Relaxed surfaces of Al2Pd7NiIn2 (Pm)

Miller indices refer to the conventional cell with roughly a = 5.5 Å, b = 4.1 Å, c = 8.0 Å, beta = 90.6°. A slab's termination, or an adsorbate's site, needn't be the most stable one. Unless it was free, the lattice is the bulk crystal's, which may come from another functional.

A (001) slab (8 Al, 8 In, 4 Ni and 28 Pd atoms), relaxed in r2SCAN+rVV10 with the first 22 atoms held:
48
Lattice="5.5338 0 0 0 8.0898 0 0 0 30.3956" pbc="T T F"
Al 3.079 0 12.234
Al 3.079 4.045 12.234
Ni 0.582 0 12.377
Ni 0.582 4.045 12.377
Pd 2.316 2.022 13.49
Pd 2.316 6.067 13.49
In 5.206 2.022 13.841
In 5.206 6.067 13.841
Pd 3.77 0 14.85
Pd 3.77 4.045 14.85
Pd 1.002 0 15.198
Pd 1.002 4.045 15.198
In 2.439 2.022 16.255
In 2.439 6.067 16.255
Pd 5.155 2.022 16.635
Pd 5.155 6.067 16.635
Pd 3.385 0 17.758
Pd 3.385 4.045 17.758
Al 0.401 0 17.959
Al 0.401 4.045 17.959
Pd 1.69 2.022 18.878
Pd 1.69 6.067 18.878
Pd 0.962 0 7.709
In 2.339 2.184 8.105
In 2.339 5.906 8.105
Pd 5.062 2.121 8.655
Pd 5.062 5.969 8.655
Pd 3.207 0 9.609
Pd 3.266 4.045 9.733
Al 0.156 0 10.008
Al 0.29 4.045 10.009
Pd 1.586 2.012 10.848
Pd 1.586 6.078 10.848
Pd 4.392 1.998 11.336
Pd 4.392 6.091 11.336
Pd 4.527 2.018 19.406
Pd 4.527 6.071 19.406
Al 3.114 4.045 20.221
Al 3.188 0 20.261
Ni 0.706 0 20.399
Ni 0.601 4.045 20.419
Pd 2.369 2.029 21.477
Pd 2.369 6.061 21.477
In 5.317 1.853 22.055
In 5.317 6.237 22.055
Pd 3.916 4.045 22.576
Pd 3.588 0 22.745
Pd 1.172 4.045 22.893

A (001) slab (4 Al, 4 In, 2 Ni and 14 Pd atoms), relaxed in r2SCAN+rVV10 with the first 9 atoms held:
24
Lattice="4.0449 0 0 0 5.5338 0 0 0 29.3384" pbc="T T F"
Pd 2.022 2.316 12.433
In 2.022 5.206 12.784
Pd 0 3.77 13.793
Pd 0 1.002 14.141
In 2.022 2.439 15.198
Pd 2.022 5.155 15.578
Pd 0 3.385 16.701
Al 0 0.401 16.902
Pd 2.022 1.69 17.82
In 2.022 2.3 7.107
Pd 2.022 5.116 7.621
Pd 0 3.264 8.601
Al 0 0.256 8.937
Pd 2.022 1.586 9.792
Pd 2.022 4.397 10.284
Al 0 3.064 11.144
Ni 0 0.592 11.343
Pd 2.022 4.516 18.318
Al 0 3.196 19.217
Ni 0 0.684 19.337
Pd 2.022 2.413 20.435
In 2.022 5.293 20.9
Pd 0 3.834 21.699
Pd 0 1.158 21.904

A (210) slab (10 Al, 10 In, 5 Ni and 35 Pd atoms), relaxed in r2SCAN+rVV10 with the first 12 atoms held:
60
Lattice="8.0284 0 0 -0.0665 9.8012 0 0 0 24.1431" pbc="T T F"
Pd 5.765 7.217 11.737
Pd 6.282 2.29 11.776
Al 7.167 4.719 11.808
Al 4.832 9.608 11.825
Pd 4.667 4.584 12.005
Ni 7.281 9.468 12.029
Pd 3.564 1.907 12.336
Pd 0.386 6.827 12.307
Pd 2.077 9.25 12.348
In 0.771 1.859 12.406
Pd 1.763 4.346 12.352
In 3.152 6.777 12.381
Pd 5.797 0.553 7.349
Pd 6.295 5.365 7.411
Al 4.816 2.834 7.466
Pd 4.681 7.614 7.539
Al 7.237 7.698 7.498
In 3.132 0.014 7.58
In 0.864 4.885 7.589
Pd 2.148 2.505 7.74
Ni 7.316 2.702 7.7
Pd 1.755 7.42 7.742
Pd 0.41 0.168 7.776
Pd 3.579 5.01 7.795
Pd 5.786 3.856 9.558
Al 4.83 6.239 9.609
Pd 6.222 8.748 9.556
Pd 4.636 1.223 9.721
Al 7.216 1.314 9.652
Ni 7.33 6.114 9.726
Pd 0.426 3.534 9.996
Pd 2.075 5.906 10.042
Pd 3.486 8.39 10.034
Pd 1.801 1.011 10.065
In 3.143 3.44 10.08
In 0.745 8.321 10.098
Pd 5.845 0.793 14.005
Pd 6.258 5.659 14.009
Al 7.193 8.07 14.138
Ni 7.323 3.094 14.211
Al 4.848 3.155 14.173
Pd 4.662 7.996 14.206
Pd 0.444 0.41 14.619
In 3.19 0.366 14.627
In 0.797 5.237 14.627
Pd 2.176 2.834 14.679
Pd 3.572 5.297 14.652
Pd 1.737 7.732 14.678
Al 7.144 1.765 16.278
Pd 5.83 4.2 16.271
Ni 7.384 6.545 16.283
Al 4.937 6.65 16.344
Pd 6.245 9.013 16.306
Pd 4.666 1.593 16.459
Pd 0.477 3.795 16.764
Pd 3.484 8.68 16.777
Pd 1.745 1.272 16.913
Pd 2.18 6.182 16.894
In 3.228 3.739 17.124
In 0.748 8.569 17.147

A (100) slab (4 Al, 4 In, 2 Ni and 14 Pd atoms), relaxed in r2SCAN+rVV10 with the first 9 atoms held:
24
Lattice="4.0449 0 0 0 8.0284 0 0 0 24.7159" pbc="T T F"
Al 0 3.13 10.735
Ni 0 0.681 10.983
Pd 0 5.884 11.369
Pd 2.022 2.197 12.013
Pd 2.022 7.576 12.703
In 2.022 4.81 12.793
Al 0 0.795 13.481
Pd 0 3.295 13.721
Pd 0 6.199 14.141
In 2.022 4.877 7.257
Pd 2.022 7.666 7.332
Al 0 0.753 8.224
Pd 0 3.306 8.197
Pd 0 6.145 8.544
Pd 2.022 1.752 9.317
Pd 2.022 4.444 9.993
In 2.022 7.218 10.061
Pd 2.022 1.633 14.701
Pd 2.022 4.302 15.479
Ni 0 0.576 15.944
In 2.022 7.069 16.008
Al 0 3.014 16.286
Pd 0 5.523 16.861
Pd 2.022 1.833 17.277

A (013) slab (10 Al, 10 In, 5 Ni and 35 Pd atoms), relaxed in r2SCAN+rVV10 with the first 12 atoms held:
60
Lattice="5.5338 0 0 0.0965 14.5498 0 0 0 23.6993" pbc="T T F"
Pd 2.316 5.294 11.634
Pd 1.593 0.464 11.663
Al 3.079 2.915 11.702
Pd 3.77 7.732 11.652
In 2.439 10.193 11.708
Ni 0.582 2.994 11.821
Pd 3.385 12.71 11.846
In 5.206 5.488 11.926
Pd 1.002 7.923 11.942
Pd 5.155 10.403 12.025
Al 0.401 12.821 12.013
Pd 4.413 0.73 12.066
In 2.311 2.369 7.106
Pd 2.326 11.966 7.243
In 5.153 12.184 7.233
Pd 3.806 14.537 7.323
Pd 3.226 4.899 7.386
Pd 1.632 7.177 7.373
Al 3.19 9.625 7.355
Pd 0.896 0.128 7.532
Ni 0.647 9.734 7.526
Pd 5.095 2.606 7.573
Pd 4.437 7.432 7.604
Al 0.219 5.076 7.651
Pd 1.594 3.804 9.438
Pd 3.824 11.125 9.447
Al 3.111 6.283 9.462
Pd 2.309 8.671 9.474
In 2.435 13.571 9.477
Pd 3.294 1.546 9.608
Ni 0.628 6.367 9.652
In 5.186 8.842 9.717
Pd 1.022 11.297 9.686
Al 0.313 1.614 9.764
Pd 4.416 4.1 9.826
Pd 5.148 13.74 9.785
Pd 2.321 1.949 13.87
Pd 3.79 4.365 13.926
In 2.428 6.819 13.945
Pd 1.69 11.656 13.886
Pd 3.409 9.34 14.01
Al 3.159 14.096 13.96
In 5.196 2.101 14.146
Pd 1.052 4.521 14.138
Ni 0.669 14.154 14.067
Pd 5.127 7.015 14.217
Al 0.444 9.401 14.185
Pd 4.503 11.941 14.301
Pd 3.766 0.949 16.089
Pd 1.74 8.342 16.102
Al 3.068 10.647 16.102
Ni 0.588 10.774 16.149
Pd 2.422 13.06 16.123
Pd 1.03 1.043 16.242
Al 0.532 6.049 16.308
Pd 3.386 5.969 16.293
In 2.424 3.41 16.378
Pd 5.172 3.673 16.379
Pd 4.569 8.637 16.366
In 5.243 13.245 16.552

A (101) slab (6 Al, 6 In, 3 Ni and 21 Pd atoms), relaxed in r2SCAN+rVV10 with the first 12 atoms held:
36
Lattice="4.0449 0 0 0 9.6958 0 0 0 27.3965" pbc="T T F"
Pd 0 4.605 11.752
Pd 2.022 6.528 12.587
Pd 0 8.492 12.925
Al 0 2.415 12.982
Pd 2.022 0.947 13.055
Pd 2.022 3.91 13.581
Al 0 5.869 13.976
In 2.022 8.423 14.707
Pd 0 0.637 15.022
In 2.022 2.278 15.645
Ni 0 3.999 15.577
Pd 2.022 5.831 15.558
Pd 0 1.599 7.363
Pd 2.022 3.431 8.07
Pd 0 5.351 8.322
Pd 2.022 7.651 8.496
Al 0 9.12 8.622
Pd 2.022 0.854 9.032
Al 0 2.872 9.452
In 2.022 5.346 10.053
Pd 0 7.206 10.426
Ni 0 0.922 11.006
Pd 2.022 2.749 11.023
In 2.022 8.863 11.07
Pd 0 7.71 16.282
Pd 2.022 9.688 17.131
Al 0 5.501 17.524
Pd 0 1.936 17.6
Pd 2.022 4.018 17.651
Pd 2.022 7.009 18.035
Al 0 9.03 18.48
In 2.022 1.894 19.476
Pd 0 3.94 19.613
Ni 0 6.879 19.657
Pd 2.022 8.892 19.937
In 2.022 5.537 20.409

A (10-1) slab (12 Al, 12 In, 6 Ni and 42 Pd atoms), relaxed in r2SCAN+rVV10 with the first 26 atoms held:
72
Lattice="8.0898 0 0 0 9.8054 0 0 0 27.9317" pbc="T T F"
Ni 0 0.23 11.701
Ni 4.045 0.23 11.701
Pd 2.022 8.128 12.481
Pd 6.067 8.128 12.481
Al 0 2.391 12.878
Al 4.045 2.391 12.878
Pd 0 6.18 12.891
Pd 4.045 6.18 12.891
Pd 2.022 3.923 13
Pd 6.067 3.923 13
Pd 2.022 0.899 13.406
Pd 6.067 0.899 13.406
Al 0 8.719 13.827
Al 4.045 8.719 13.827
In 2.022 6.181 14.646
In 6.067 6.181 14.646
Pd 0 4.307 14.956
Pd 4.045 4.307 14.956
Pd 0 0.842 15.436
Pd 4.045 0.842 15.436
Pd 2.022 8.691 15.437
Pd 6.067 8.691 15.437
In 2.022 2.617 15.525
In 6.067 2.617 15.525
Ni 0 6.857 16.231
Ni 4.045 6.857 16.231
Ni 0 3.228 7.805
Pd 1.914 1.464 8.054
Pd 6.176 1.464 8.054
Pd 0 9.191 8.262
Pd 4.045 9.44 8.314
Al 0 5.542 8.549
Pd 2.007 7.009 8.489
Pd 6.083 7.009 8.489
Al 4.045 5.619 8.6
Pd 2.13 4.076 8.861
Pd 5.96 4.076 8.861
Al 4.045 2.119 9.18
Al 0 1.701 9.596
In 2.027 9.322 10.037
In 6.063 9.322 10.037
Pd 0 7.491 10.432
Pd 4.045 7.518 10.426
Pd 0 3.949 10.836
Pd 2.107 2.04 10.929
Pd 5.983 2.04 10.929
Pd 4.045 4.024 10.912
In 2.007 5.788 11.013
In 6.083 5.788 11.013
Pd 2.006 4.903 16.983
Pd 6.084 4.903 16.983
Al 0 9.01 17.395
Pd 2.038 0.756 17.53
Pd 6.052 0.756 17.53
Pd 0 2.948 17.495
Pd 4.045 2.946 17.504
Al 4.045 9.023 17.456
Pd 2.026 7.516 17.865
Pd 6.063 7.516 17.865
Al 0 5.554 18.321
Al 4.045 5.58 18.269
Pd 0 0.854 19.434
In 1.879 2.856 19.418
In 6.211 2.856 19.418
Pd 4.045 1.019 19.509
Pd 0 7.66 19.73
Pd 2.005 5.567 19.807
Pd 6.084 5.567 19.807
Pd 4.045 7.609 19.775
Ni 4.045 3.979 19.993
In 2.056 9.217 20.28
In 6.034 9.217 20.28

A (012) slab (8 Al, 8 In, 4 Ni and 28 Pd atoms), relaxed in r2SCAN+rVV10 with the first 19 atoms held:
48
Lattice="5.5338 0 0 0.0965 11.3969 0 0 0 25.3963" pbc="T T F"
Pd 3.385 6.177 10.649
Al 0.401 6.318 10.792
In 2.439 3.682 11.007
Pd 5.155 3.95 11.276
Pd 3.77 1.257 11.434
Pd 1.002 1.502 11.681
Pd 2.412 10.26 11.893
In 5.303 10.507 12.142
Al 3.175 7.94 12.426
Ni 0.678 8.041 12.528
Pd 1.69 5.529 12.868
Pd 4.509 5.869 13.211
Pd 3.385 3.305 13.499
Al 0.401 3.447 13.641
In 2.439 0.811 13.856
Pd 5.155 1.078 14.126
Pd 3.866 9.783 14.283
Pd 1.098 10.028 14.53
Pd 2.412 7.389 14.742
Pd 1.719 11.124 7.48
Pd 4.426 0.01 7.712
Pd 3.326 8.975 7.818
In 2.394 6.524 7.985
Al 0.299 9.231 8.098
Pd 5.179 6.831 8.438
Pd 3.828 4.302 8.676
Pd 1.026 4.473 8.905
Pd 2.424 1.826 9.025
In 5.26 2.072 9.136
Al 3.135 10.831 9.62
Ni 0.675 11.005 9.783
Pd 1.686 8.369 10.044
Pd 4.497 8.732 10.373
In 5.287 7.621 14.975
Al 3.157 5.074 15.287
Ni 0.656 5.158 15.394
Pd 1.717 2.659 15.664
Pd 4.527 3.047 16.001
Al 0.512 0.449 16.419
Pd 3.448 0.384 16.407
In 2.485 9.321 16.905
Pd 5.227 9.533 16.886
Pd 3.82 6.897 17.113
Pd 1.077 7.012 17.252
Pd 2.347 4.563 17.598
Al 3.05 2.247 17.887
Ni 0.591 2.361 17.915
In 5.167 4.798 18.037

A (10-2) slab (8 Al, 8 In, 4 Ni and 28 Pd atoms), relaxed in r2SCAN+rVV10 with the first 18 atoms held:
48
Lattice="4.0449 0 0 0 13.7507 0 0 0 27.2634" pbc="T T F"
In 2.022 10.181 11.714
Pd 0 11.965 11.733
In 2.022 0.086 12.059
Al 0 2.751 12.121
Pd 2.022 4.765 12.378
Al 0 6.347 12.371
Pd 2.022 7.754 12.991
Pd 2.022 2.194 13.632
Pd 0 9.92 13.631
Ni 0 0.202 13.778
Pd 2.022 11.895 13.887
Pd 0 4.042 14.276
In 2.022 5.688 14.944
Pd 0 7.472 14.964
In 2.022 9.343 15.29
Al 0 12.009 15.352
Pd 2.022 0.272 15.608
Al 0 1.855 15.602
Pd 0 5.368 7.177
Pd 2.022 7.218 7.493
Ni 0 8.944 7.638
Pd 0 12.951 7.999
In 2.022 0.931 8.333
Pd 0 2.767 8.576
In 2.022 4.576 8.666
Al 0 7.05 8.997
Pd 2.022 9.301 9.161
Al 0 10.793 9.248
Pd 2.022 12.225 9.752
Pd 0 0.677 10.367
Pd 2.022 6.642 10.435
Ni 0 4.696 10.512
Pd 2.022 2.673 10.622
Pd 0 8.526 11.047
Pd 2.022 3.273 16.205
Pd 2.022 11.493 16.819
Pd 0 5.404 16.935
Ni 0 9.469 16.924
Pd 2.022 7.382 17.069
Pd 0 13.434 17.517
Pd 0 2.811 18.059
In 2.022 1.15 18.453
Al 0 7.681 18.549
In 2.022 4.636 18.616
Al 0 11.142 18.64
Pd 2.022 9.538 18.741
Pd 2.022 12.375 19.374
Pd 2.022 6.976 19.823
